Relaxed surfaces of Sn2Mg3Nb15 (P-4m2)

Miller indices refer to the conventional cell with roughly a = 5.3 Å, c = 26.4 Å. A slab's termination, or an adsorbate's site, needn't be the most stable one. Unless it was free, the lattice is the bulk crystal's, which may come from another functional.

A (001) slab (12 Mg, 60 Nb and 8 Sn atoms), relaxed in r2SCAN with the first 50 atoms held:
80
Lattice="7.5191 0 0 0 7.5191 0 0 0 40.9101" pbc="T T F"
Nb 0 0 12.536
Nb 3.76 3.76 12.536
Nb 2.857 0.902 13.864
Mg 5.639 1.88 13.869
Nb 0.902 2.857 13.864
Nb 6.617 4.662 13.864
Mg 1.88 5.639 13.869
Nb 4.662 6.617 13.864
Nb 0 0 15.127
Nb 3.76 3.76 15.127
Nb 4.706 0.947 16.47
Sn 1.88 1.88 16.502
Nb 6.572 2.813 16.47
Nb 0.947 4.706 16.47
Sn 5.639 5.639 16.502
Nb 2.813 6.572 16.47
Nb 0 0 17.792
Nb 3.76 3.76 17.792
Nb 2.817 0.943 19.147
Sn 5.639 1.88 19.117
Nb 0.943 2.817 19.147
Nb 6.576 4.702 19.147
Sn 1.88 5.639 19.117
Nb 4.702 6.576 19.147
Nb 0 0 20.455
Nb 3.76 3.76 20.455
Nb 4.702 0.943 21.763
Sn 1.88 1.88 21.793
Nb 6.576 2.817 21.763
Nb 0.943 4.702 21.763
Sn 5.639 5.639 21.793
Nb 2.817 6.576 21.763
Nb 0 0 23.119
Nb 3.76 3.76 23.119
Nb 2.813 0.947 24.44
Sn 5.639 1.88 24.409
Nb 0.947 2.813 24.44
Nb 6.572 4.706 24.44
Sn 1.88 5.639 24.409
Nb 4.706 6.572 24.44
Nb 0 0 25.783
Nb 3.76 3.76 25.783
Nb 4.662 0.902 27.046
Mg 1.88 1.88 27.041
Nb 6.617 2.857 27.046
Nb 0.902 4.662 27.046
Mg 5.639 5.639 27.041
Nb 2.857 6.617 27.046
Nb 0 0 28.374
Nb 3.76 3.76 28.374
Nb 0 0 7.475
Mg 5.497 2.022 8.331
Mg 2.022 5.497 8.331
Nb 2.65 0.816 8.829
Nb 0.816 2.65 8.829
Nb 6.703 4.869 8.829
Nb 4.869 6.703 8.829
Nb 0 0 9.865
Nb 3.76 3.76 10.021
Nb 4.637 0.948 11.149
Nb 6.571 2.882 11.149
Nb 0.948 4.637 11.149
Nb 2.882 6.571 11.149
Mg 1.871 1.871 11.331
Mg 5.648 5.648 11.331
Mg 5.631 1.889 29.579
Mg 1.889 5.631 29.579
Nb 2.811 0.877 29.761
Nb 0.877 2.811 29.761
Nb 6.642 4.708 29.761
Nb 4.708 6.642 29.761
Nb 0 0 30.889
Nb 3.76 3.76 31.046
Nb 4.575 1.11 32.081
Nb 6.409 2.944 32.081
Nb 1.11 4.575 32.081
Nb 2.944 6.409 32.081
Mg 1.737 1.737 32.579
Mg 5.782 5.782 32.579
Nb 3.76 3.76 33.435

A (001) slab (6 Mg, 30 Nb and 4 Sn atoms), relaxed in r2SCAN with the first 24 atoms held:
40
Lattice="5.3168 0 0 0 5.3168 0 0 0 39.6154" pbc="T T F"
Nb 0 0 12.558
Nb 2.658 1.398 13.852
Mg 0 2.658 13.856
Nb 2.658 3.919 13.852
Nb 0 0 15.12
Nb 1.382 2.658 16.448
Nb 3.934 2.658 16.448
Mg 2.658 0 16.453
Nb 0 0 17.711
Nb 2.658 1.319 19.054
Sn 0 2.658 19.085
Nb 2.658 3.998 19.054
Nb 0 0 20.375
Sn 2.658 0 21.701
Nb 1.325 2.658 21.73
Nb 3.992 2.658 21.73
Nb 0 0 23.039
Nb 2.658 1.325 24.347
Nb 2.658 3.992 24.347
Sn 0 2.658 24.377
Nb 0 0 25.702
Sn 2.658 0 26.992
Nb 1.319 2.658 27.024
Nb 3.998 2.658 27.024
Nb 0 0 7.494
Mg 0 2.658 8.507
Nb 2.658 1.27 8.751
Nb 2.658 4.046 8.751
Nb 0 0 9.868
Nb 1.389 2.658 11.221
Nb 3.928 2.658 11.221
Mg 2.658 0 11.304
Nb 0 0 28.339
Mg 0 2.658 29.544
Nb 2.658 1.359 29.72
Nb 2.658 3.958 29.72
Nb 0 0 30.955
Nb 1.36 2.658 31.982
Nb 3.957 2.658 31.982
Mg 2.658 0 32.544

A (103) slab (18 Mg, 90 Nb and 12 Sn atoms), relaxed in r2SCAN with the first 44 atoms held:
120
Lattice="5.3168 0 0 0 30.6138 0 0 0 28.2637" pbc="T T F"
Nb 0 21.806 11.744
Nb 2.658 29.416 11.797
Sn 0 17.006 11.928
Mg 2.658 1.739 11.952
Nb 2.658 4.672 12.115
Nb 0 12.215 12.118
Nb 1.398 7.537 12.377
Nb 3.919 7.537 12.377
Nb 0 2.841 12.625
Nb 2.658 10.417 12.64
Sn 2.658 13.388 12.835
Mg 0 28.756 12.872
Nb 2.658 16.336 13.082
Nb 0 24.081 13.132
Nb 1.325 19.265 13.307
Nb 3.992 19.265 13.307
Nb 0 14.489 13.507
Nb 2.658 22.247 13.559
Mg 0 9.756 13.732
Mg 2.658 25.154 13.788
Nb 2.658 28.102 13.95
Nb 0 5.046 13.972
Nb 1.39 0.349 14.219
Nb 3.927 0.349 14.219
Nb 2.658 3.224 14.487
Nb 0 26.292 14.482
Mg 2.658 6.154 14.648
Sn 0 21.522 14.685
Nb 2.658 9.087 14.818
Nb 0 16.763 14.894
Nb 1.319 11.976 15.087
Nb 3.998 11.976 15.087
Nb 0 7.234 15.307
Nb 2.658 14.956 15.344
Mg 0 2.558 15.567
Sn 2.658 17.905 15.592
Nb 2.658 20.851 15.845
Nb 0 28.479 15.817
Nb 1.382 23.774 16.06
Nb 3.934 23.774 16.06
Nb 0 19.036 16.282
Nb 2.658 26.646 16.336
Sn 0 14.236 16.466
Mg 2.658 29.582 16.49
Mg 2.658 4.167 7.249
Sn 0 19.857 7.456
Nb 2.658 7.571 7.678
Nb 0 14.96 7.912
Nb 1.472 10.2 8.003
Nb 3.845 10.2 8.003
Mg 0 0.784 8.124
Sn 2.658 16.267 8.149
Nb 0 5.553 8.165
Nb 2.658 13.335 8.216
Nb 2.658 19.314 8.532
Nb 0 26.765 8.832
Nb 1.408 21.958 8.936
Nb 3.909 21.958 8.936
Mg 2.658 28.068 8.944
Nb 0 17.277 8.951
Nb 0 7.78 9.187
Mg 0 12.454 9.181
Nb 2.658 25.12 9.202
Nb 2.658 0.309 9.578
Nb 2.658 5.883 9.579
Nb 1.328 3.07 9.756
Nb 3.989 3.07 9.756
Nb 0 28.921 10.005
Sn 0 24.234 10.14
Mg 2.658 8.81 10.175
Nb 2.658 11.803 10.226
Nb 0 19.497 10.374
Nb 1.34 14.76 10.46
Nb 3.977 14.76 10.46
Nb 2.658 17.71 10.735
Nb 0 9.988 10.772
Nb 0 0.649 11.025
Mg 0 5.356 10.999
Sn 2.658 20.6 11.144
Nb 2.658 23.564 11.231
Nb 1.363 26.534 11.407
Nb 3.954 26.534 11.407
Nb 0 9.536 16.616
Nb 2.658 1.876 16.81
Nb 1.366 4.808 17.108
Nb 3.951 4.808 17.108
Nb 2.658 7.767 17.244
Sn 2.658 10.722 17.254
Nb 0 0.03 17.444
Mg 0 25.961 17.41
Nb 2.658 13.603 17.692
Nb 0 21.311 17.658
Nb 1.331 16.49 17.922
Nb 3.986 16.49 17.922
Nb 0 11.728 18.232
Nb 2.658 19.514 18.167
Mg 2.658 22.486 18.245
Mg 0 7.154 18.292
Nb 0 2.357 18.474
Nb 1.323 28.208 18.716
Nb 3.994 28.208 18.716
Nb 2.658 25.39 18.778
Nb 2.658 0.37 18.894
Sn 0 18.823 19.223
Nb 2.658 6.258 19.252
Nb 0 23.579 19.272
Nb 0 14.126 19.366
Nb 0 4.628 19.53
Nb 1.439 9.411 19.472
Nb 3.878 9.411 19.472
Mg 2.658 3.26 19.55
Nb 2.658 12.035 19.778
Nb 2.658 17.984 20.222
Nb 0 25.912 20.184
Sn 2.658 15.033 20.375
Nb 1.459 21.112 20.422
Nb 3.857 21.112 20.422
Mg 0 30.498 20.354
Nb 0 16.324 20.529
Nb 2.658 23.728 20.722

A (102) slab (18 Mg, 90 Nb and 12 Sn atoms), relaxed in r2SCAN with the first 48 atoms held:
120
Lattice="5.3168 0 0 0 28.211 0 0 0 29.3346" pbc="T T F"
Nb 2.658 25.392 11.834
Nb 0 15.26 12.027
Nb 0 1.322 12.095
Mg 0 8.288 12.06
Nb 1.325 22.408 12.066
Nb 3.992 22.408 12.066
Nb 2.658 19.482 12.315
Sn 2.658 16.533 12.545
Nb 2.658 13.568 12.831
Nb 1.398 10.684 13.035
Nb 3.919 10.684 13.035
Nb 0 17.728 13.031
Nb 0 3.696 13.061
Sn 0 24.859 13.063
Nb 2.658 7.814 13.237
Mg 2.658 4.893 13.548
Nb 2.658 1.97 13.868
Nb 0 6.089 14.035
Mg 0 13.093 14.015
Nb 0 20.195 14.035
Nb 1.382 27.302 14.057
Nb 3.934 27.302 14.057
Nb 2.658 24.383 14.315
Sn 2.658 21.434 14.54
Nb 2.658 18.483 14.769
Mg 0 1.491 15.034
Nb 0 8.482 15.009
Nb 1.319 15.502 14.995
Nb 3.998 15.502 14.995
Nb 0 22.662 15.039
Nb 2.658 12.606 15.195
Mg 2.658 9.685 15.498
Nb 2.658 6.766 15.811
Nb 1.39 3.886 16.009
Nb 3.927 3.886 16.009
Nb 0 10.856 15.975
Sn 0 17.953 15.993
Nb 0 25.129 16.043
Nb 2.658 1.019 16.203
Mg 2.658 26.295 16.518
Nb 2.658 23.388 16.759
Mg 0 6.283 16.984
Nb 0 13.256 16.952
Nb 1.325 20.404 16.991
Nb 3.992 20.404 16.991
Nb 0 27.529 17.02
Nb 2.658 17.478 17.239
Sn 2.658 14.529 17.47
Sn 2.658 18.61 7.525
Nb 2.658 21.388 7.565
Nb 2.658 15.838 8.064
Sn 0 26.836 8.21
Mg 2.658 7.014 8.283
Nb 1.458 12.673 8.311
Nb 3.859 12.673 8.311
Nb 0 19.595 8.273
Nb 2.658 10.082 8.434
Nb 0 5.707 8.474
Nb 2.658 4.137 9.017
Mg 0 15.119 8.993
Nb 0 8.096 9.137
Nb 0 22.019 9.138
Nb 1.42 0.964 9.299
Nb 3.897 0.964 9.299
Nb 2.658 26.553 9.364
Sn 2.658 23.485 9.568
Nb 2.658 20.497 9.846
Nb 0 10.563 9.967
Mg 0 3.403 10.075
Nb 1.337 17.504 10.051
Nb 3.98 17.504 10.051
Nb 0 24.609 10.148
Nb 2.658 14.593 10.2
Nb 2.658 8.797 10.703
Mg 2.658 11.686 10.691
Nb 1.369 5.889 10.914
Nb 3.948 5.889 10.914
Nb 0 12.909 11.104
Sn 0 19.937 11.14
Nb 0 27.108 11.142
Nb 2.658 2.958 11.223
Mg 2.658 0.05 11.683
Nb 2.658 11.641 17.692
Nb 0 1.72 17.941
Nb 0 15.758 17.954
Sn 0 22.86 17.992
Nb 1.326 8.707 18.102
Nb 3.991 8.707 18.102
Nb 2.658 5.881 18.34
Mg 2.658 2.941 18.385
Nb 2.658 0.05 18.845
Mg 0 11.144 18.795
Nb 0 18.153 18.956
Nb 1.358 25.3 19.12
Nb 3.959 25.3 19.12
Nb 0 4.089 19.203
Sn 2.658 19.439 19.304
Nb 2.658 22.371 19.34
Nb 0 6.629 19.797
Nb 1.311 13.455 19.84
Nb 4.006 13.455 19.84
Nb 2.658 16.492 19.871
Mg 0 27.803 19.966
Nb 0 20.642 20.087
Nb 2.658 10.684 20.208
Nb 2.658 4.655 20.585
Nb 1.444 1.999 20.79
Nb 3.872 1.999 20.79
Mg 2.658 7.671 20.819
Nb 0 9.195 20.782
Nb 0 23.147 20.889
Sn 0 15.883 20.997
Nb 2.658 27.081 21.036
Nb 0 11.495 21.516
Nb 1.402 18.432 21.638
Nb 3.915 18.432 21.638
Nb 2.658 21.113 21.58
Nb 0 25.507 21.593
Mg 2.658 24.188 21.744
Mg 0 4.681 22.057

A (101) slab (12 Mg, 60 Nb and 8 Sn atoms), relaxed in r2SCAN with the first 32 atoms held:
80
Lattice="5.3168 0 0 0 26.6656 0 0 0 24.9458" pbc="T T F"
Nb 0 4.161 10.542
Nb 2.658 24.059 10.517
Mg 2.658 5.393 10.793
Mg 0 18.622 10.772
Nb 2.658 13.29 10.981
Nb 0 6.7 11.059
Nb 1.319 21.171 11.29
Nb 3.998 21.171 11.29
Nb 2.658 2.582 11.567
Nb 0 9.211 11.57
Mg 2.658 10.477 11.827
Sn 0 23.764 11.818
Nb 2.658 18.362 12.021
Nb 0 11.743 12.085
Nb 1.325 26.357 12.346
Nb 3.992 26.357 12.346
Nb 0 14.274 12.6
Nb 2.658 7.663 12.681
Sn 0 2.284 12.873
Mg 2.658 15.547 12.859
Nb 0 16.786 13.111
Nb 2.658 23.527 13.131
Nb 1.382 4.869 13.399
Nb 3.934 4.869 13.399
Nb 0 19.324 13.628
Nb 2.658 12.736 13.706
Mg 0 7.409 13.916
Sn 2.658 20.671 13.902
Nb 2.658 2.048 14.192
Nb 0 21.935 14.159
Nb 1.39 9.942 14.431
Nb 3.927 9.942 14.431
Mg 2.658 16.703 7.286
Nb 2.658 9.082 7.613
Sn 0 3.454 7.7
Nb 0 15.465 7.746
Nb 0 17.894 7.976
Nb 2.658 24.544 8.091
Nb 1.425 5.968 8.34
Nb 3.892 5.968 8.34
Mg 0 8.512 8.585
Nb 2.658 13.974 8.557
Sn 2.658 21.728 8.56
Nb 0 20.421 8.7
Nb 2.658 3.33 8.878
Nb 0 23.096 9.003
Nb 1.4 10.963 9.325
Nb 3.916 10.963 9.325
Nb 2.658 18.852 9.369
Nb 0 25.542 9.586
Sn 2.658 0.316 9.665
Mg 0 13.526 9.759
Nb 2.658 8.232 9.918
Nb 0 1.593 10.025
Nb 1.385 16.131 10.107
Nb 3.932 16.131 10.107
Nb 2.658 17.809 14.744
Nb 0 24.504 14.73
Sn 2.658 25.824 14.793
Mg 0 12.546 14.935
Nb 2.658 7.209 15.229
Nb 0 0.506 15.278
Nb 1.412 15.115 15.369
Nb 3.905 15.115 15.369
Nb 0 3.039 15.669
Nb 0 5.542 15.895
Nb 2.658 22.964 15.893
Nb 2.658 12.024 16.087
Mg 0 17.559 16.065
Mg 2.658 4.308 16.238
Nb 1.386 20.075 16.382
Nb 3.931 20.075 16.382
Nb 2.658 1.24 16.687
Nb 0 8.155 16.658
Nb 0 10.533 16.869
Nb 2.658 17.215 17.107
Sn 0 22.617 17.135
Mg 2.658 9.321 17.337
Nb 1.392 25.261 17.255
Nb 3.925 25.261 17.255

A (110) slab (18 Mg, 90 Nb and 12 Sn atoms), relaxed in r2SCAN with the first 40 atoms held:
120
Lattice="7.5191 0 0 0 26.1301 0 0 0 25.1258" pbc="T T F"
Nb 4.706 3.985 11.15
Nb 2.813 22.145 11.15
Nb 2.817 1.308 11.154
Nb 2.857 6.591 11.194
Nb 4.651 9.187 11.205
Nb 2.863 11.768 11.2
Nb 4.657 14.362 11.2
Nb 2.868 16.944 11.205
Nb 4.662 19.539 11.194
Nb 4.702 24.822 11.154
Nb 0 0 12.096
Nb 0 2.663 12.096
Nb 0 5.328 12.096
Nb 0 7.919 12.096
Nb 0 10.481 12.096
Nb 0 13.065 12.096
Nb 0 15.649 12.096
Nb 0 18.212 12.096
Nb 0 20.802 12.096
Nb 0 23.467 12.096
Nb 4.702 1.308 13.039
Nb 2.813 3.985 13.043
Nb 4.662 6.591 12.999
Nb 2.868 9.187 12.988
Nb 4.657 11.768 12.993
Nb 2.863 14.362 12.993
Nb 4.651 16.944 12.988
Nb 2.857 19.539 12.999
Nb 4.706 22.145 13.043
Nb 2.817 24.822 13.039
Sn 1.88 1.338 13.976
Sn 5.639 3.953 13.976
Mg 1.88 6.586 13.976
Mg 5.639 9.183 13.976
Mg 1.88 11.773 13.976
Mg 5.639 14.357 13.976
Mg 1.88 16.947 13.976
Mg 5.639 19.544 13.976
Sn 1.88 22.177 13.976
Sn 5.639 24.792 13.976
Nb 6.354 1.311 7.553
Nb 1.138 3.96 7.554
Nb 6.382 6.569 7.575
Nb 1.129 9.159 7.569
Nb 6.384 11.748 7.571
Nb 1.135 14.382 7.571
Nb 6.391 16.971 7.569
Nb 1.138 19.561 7.575
Nb 6.381 22.17 7.554
Nb 1.165 24.819 7.553
Nb 3.771 7.879 8.429
Nb 3.762 10.475 8.417
Nb 3.757 15.655 8.417
Nb 3.748 18.251 8.429
Nb 3.76 0 8.491
Nb 3.768 2.649 8.503
Nb 3.745 5.297 8.466
Nb 3.76 13.065 8.46
Nb 3.775 20.833 8.466
Nb 3.751 23.481 8.503
Nb 6.61 3.923 9.048
Nb 0.912 6.536 9.039
Nb 6.618 9.165 9.041
Nb 0.905 11.771 9.045
Nb 6.614 14.359 9.045
Nb 0.901 16.966 9.041
Nb 6.608 19.594 9.039
Nb 0.909 22.207 9.048
Nb 0.897 1.308 9.052
Nb 6.622 24.822 9.052
Mg 1.849 9.173 10.239
Mg 5.675 11.765 10.247
Mg 1.844 14.365 10.247
Mg 5.671 16.957 10.239
Sn 5.67 1.324 10.291
Sn 1.849 3.948 10.285
Mg 5.676 6.581 10.255
Mg 1.843 19.549 10.255
Sn 5.67 22.182 10.285
Sn 1.849 24.806 10.291
Nb 6.674 1.308 14.869
Nb 0.865 3.922 14.906
Nb 6.654 22.208 14.906
Nb 0.845 24.823 14.869
Nb 6.59 6.546 15.139
Nb 0.929 19.584 15.139
Nb 0.964 9.196 15.185
Nb 6.57 11.781 15.169
Nb 0.949 14.349 15.169
Nb 6.555 16.934 15.185
Nb 3.723 5.306 15.84
Nb 3.755 7.92 15.789
Nb 3.762 10.48 15.805
Nb 3.76 13.065 15.802
Nb 3.757 15.65 15.805
Nb 3.764 18.21 15.789
Nb 3.796 20.824 15.84
Nb 3.76 0 15.857
Nb 3.75 2.662 15.889
Nb 3.769 23.468 15.889
Nb 6.522 3.999 16.735
Nb 1.023 6.618 16.724
Nb 6.537 9.175 16.666
Nb 1.011 11.779 16.674
Nb 6.508 14.351 16.674
Nb 0.982 16.955 16.666
Nb 6.497 19.512 16.724
Nb 0.998 22.131 16.735
Nb 1.075 1.349 16.771
Nb 6.444 24.781 16.771
Sn 5.759 1.331 17.603
Sn 1.76 24.8 17.603
Sn 1.793 3.993 17.673
Sn 5.726 22.137 17.673
Mg 5.632 6.641 17.909
Mg 1.887 19.489 17.909
Mg 1.88 9.203 17.971
Mg 5.664 11.755 17.96
Mg 1.855 14.375 17.96
Mg 5.64 16.927 17.971

A (105) slab (18 Mg, 90 Nb and 12 Sn atoms), relaxed in r2SCAN with the first 40 atoms held:
120
Lattice="5.3168 0 0 0 37.276 0 0 0 25.1446" pbc="T T F"
Mg 2.658 0.504 11.128
Mg 0 4.221 11.117
Sn 2.658 7.962 11.131
Sn 0 11.691 11.133
Mg 0 34.069 11.144
Sn 2.658 15.463 11.178
Sn 0 19.192 11.179
Mg 2.658 22.934 11.193
Mg 0 26.65 11.182
Mg 2.658 30.362 11.166
Nb 0 1.391 12.03
Nb 2.658 3.307 12.008
Nb 2.658 33.168 12.037
Nb 0 8.866 12.051
Nb 2.658 10.761 12.088
Nb 0 16.392 12.123
Nb 2.658 18.259 12.14
Nb 0 23.868 12.144
Nb 2.658 25.753 12.068
Nb 0 31.267 12.087
Nb 1.319 6.044 12.972
Nb 3.998 6.044 12.972
Nb 1.325 13.546 13.02
Nb 3.992 13.546 13.02
Nb 1.39 28.462 13.025
Nb 3.927 28.462 13.025
Nb 1.398 35.882 12.989
Nb 3.919 35.882 12.989
Nb 1.382 21.041 13.06
Nb 3.934 21.041 13.06
Nb 2.658 1.335 13.946
Nb 0 3.207 13.878
Nb 2.658 8.871 13.946
Nb 0 33.078 13.929
Nb 0 10.733 13.95
Nb 2.658 16.378 13.99
Nb 0 18.26 14.023
Nb 2.658 23.76 14.028
Nb 0 25.664 13.971
Nb 2.658 31.185 13.986
Mg 0 0.478 7.142
Mg 2.658 4.267 7.166
Mg 0 7.835 7.19
Mg 2.658 26.748 7.234
Mg 0 30.341 7.194
Mg 2.658 34.113 7.181
Sn 2.658 11.793 7.497
Sn 0 15.36 7.533
Sn 0 22.861 7.534
Sn 2.658 19.323 7.566
Nb 0 12.504 8.334
Nb 0 5.088 8.428
Nb 2.658 7.046 8.43
Nb 2.658 14.635 8.376
Nb 0 20.057 8.399
Nb 2.658 22.157 8.394
Nb 2.658 36.945 8.427
Nb 0 27.533 8.508
Nb 2.658 29.532 8.477
Nb 0 34.939 8.451
Nb 1.343 2.368 9.3
Nb 3.973 2.368 9.3
Nb 1.334 9.852 9.283
Nb 3.983 9.852 9.283
Nb 1.327 17.329 9.28
Nb 3.99 17.329 9.28
Nb 1.345 32.224 9.343
Nb 3.972 32.224 9.343
Nb 1.329 24.758 9.359
Nb 3.988 24.758 9.359
Nb 0 36.902 9.927
Nb 2.658 5.158 10.017
Nb 0 7 9.999
Nb 2.658 27.577 10.034
Nb 0 29.475 9.983
Nb 2.658 34.988 9.977
Nb 2.658 12.721 10.239
Nb 0 14.434 10.27
Nb 2.658 20.249 10.325
Nb 0 21.96 10.317
Mg 0 0.405 14.811
Sn 2.658 4.192 14.772
Sn 0 7.886 14.79
Sn 2.658 11.701 14.836
Mg 2.658 34.024 14.831
Sn 0 15.381 14.855
Mg 2.658 19.17 14.91
Mg 0 22.832 14.891
Mg 2.658 26.599 14.872
Mg 0 30.256 14.851
Nb 0 5.145 15.976
Nb 2.658 6.929 16.019
Nb 2.658 21.901 16.047
Nb 2.658 29.336 16.037
Nb 0 34.939 16.003
Nb 2.658 36.767 16.015
Nb 0 12.614 16.091
Nb 2.658 14.43 16.092
Nb 0 27.506 16.066
Nb 0 20.038 16.18
Nb 1.318 2.303 16.576
Nb 3.999 2.303 16.576
Nb 1.325 9.772 16.606
Nb 3.992 9.772 16.606
Nb 1.342 32.144 16.625
Nb 3.975 32.144 16.625
Nb 1.347 17.255 16.675
Nb 3.97 17.255 16.675
Nb 1.341 24.712 16.67
Nb 3.975 24.712 16.67
Nb 2.658 4.896 17.487
Nb 0 7.162 17.519
Nb 0 22.094 17.543
Nb 2.658 27.311 17.544
Nb 0 29.51 17.522
Nb 2.658 34.744 17.498
Nb 0 36.959 17.498
Nb 2.658 12.368 17.566
Nb 0 14.651 17.568
Nb 2.658 19.877 17.606

A (112) slab (18 Mg, 90 Nb and 12 Sn atoms), relaxed in r2SCAN with the first 46 atoms held:
120
Lattice="7.5191 0 0 0 27.1905 0 0 0 25.4416" pbc="T T F"
Nb 2.868 6.502 10.802
Nb 0.947 19.98 10.826
Mg 1.88 3.73 11.032
Nb 0 10.476 11.018
Mg 1.88 17.223 11.003
Nb 3.76 24.071 11.018
Nb 0.947 0.972 11.21
Nb 2.868 14.45 11.233
Nb 4.657 8.982 11.521
Nb 6.576 22.553 11.562
Nb 0 12.959 11.732
Sn 5.639 19.752 11.731
Mg 5.639 6.226 11.751
Nb 3.76 26.631 11.754
Nb 4.662 16.947 11.941
Nb 6.617 3.465 11.973
Nb 2.863 11.474 12.238
Nb 0.943 25.068 12.286
Nb 0 15.422 12.441
Nb 3.76 2.001 12.491
Mg 1.88 8.715 12.467
Sn 1.88 22.266 12.454
Nb 2.813 19.464 12.619
Nb 0.892 5.956 12.701
Nb 4.651 13.957 12.947
Nb 6.572 0.449 13.03
Nb 3.76 4.491 13.207
Mg 5.639 11.198 13.181
Nb 0 17.912 13.157
Sn 5.639 24.838 13.194
Nb 6.622 8.438 13.41
Nb 4.702 22.035 13.363
Nb 0.902 2.966 13.708
Nb 2.857 16.448 13.675
Sn 1.88 0.161 13.917
Nb 3.76 6.954 13.916
Mg 1.88 13.687 13.898
Nb 0 20.472 13.894
Nb 0.897 10.931 14.127
Nb 2.817 24.55 14.086
Nb 6.628 5.463 14.415
Nb 4.706 18.941 14.439
Mg 5.639 2.69 14.645
Nb 3.76 9.437 14.631
Mg 5.639 16.183 14.616
Nb 0 23.032 14.631
Mg 5.689 4.733 7.212
Mg 5.56 18.284 7.295
Nb 4.897 1.914 7.827
Nb 6.448 15.479 7.839
Nb 7.456 25.057 7.824
Mg 1.983 7.274 7.946
Nb 3.815 11.45 7.882
Sn 1.84 20.859 8.081
Nb 2.825 23.592 8.182
Nb 7.501 0.517 8.33
Nb 0.819 10.069 8.349
Nb 3.875 14.064 8.309
Nb 2.728 4.48 8.471
Nb 1.015 18.12 8.454
Mg 5.614 9.542 8.746
Nb 6.514 12.593 8.694
Nb 4.785 26.246 8.699
Sn 5.585 23.264 8.829
Nb 7.476 2.971 9.01
Nb 3.806 16.447 8.995
Nb 4.763 6.715 9.138
Nb 6.573 20.446 9.078
Nb 0.857 15.125 9.283
Nb 2.933 1.574 9.382
Nb 0.024 5.481 9.584
Mg 1.827 12.36 9.596
Nb 3.714 19 9.594
Sn 1.965 25.946 9.589
Nb 2.771 9.526 9.711
Nb 0.944 23.14 9.743
Nb 4.667 3.957 9.981
Nb 6.617 17.51 9.963
Nb 0.053 7.95 10.293
Nb 3.766 21.521 10.282
Sn 5.651 1.193 10.446
Nb 4.707 11.997 10.391
Mg 5.674 14.733 10.395
Nb 6.601 25.625 10.441
Nb 4.631 27.13 14.914
Nb 6.631 13.423 15.025
Sn 1.858 18.648 15.15
Nb 2.792 21.392 15.14
Mg 1.908 5.15 15.198
Nb 0.982 7.939 15.246
Nb 3.867 12.039 15.193
Nb 0.004 25.566 15.391
Nb 2.828 2.411 15.706
Nb 0.902 15.933 15.69
Nb 6.586 10.522 15.821
Nb 4.741 24.041 15.84
Nb 7.472 0.963 16.091
Nb 3.729 14.512 16.086
Sn 5.632 21.239 16.132
Mg 5.622 7.702 16.22
Nb 4.585 4.803 16.307
Nb 6.679 18.33 16.296
Nb 2.159 10.343 16.529
Nb 0.019 3.484 16.62
Nb 1.011 12.75 16.591
Nb 3.769 17.026 16.625
Nb 2.751 26.51 16.564
Nb 0.887 20.681 16.839
Sn 2.035 23.64 16.818
Nb 2.793 7.167 16.89
Nb 4.823 1.779 17.132
Nb 6.404 15.287 17.131
Nb 0.268 5.895 17.307
Nb 3.501 19.532 17.263
Nb 6.847 23.648 17.319
Sn 5.599 26.248 17.605
Mg 5.456 12.495 17.702
Nb 2.553 4.376 17.783
Nb 1.244 17.828 17.762
Mg 0.255 8.84 18.108
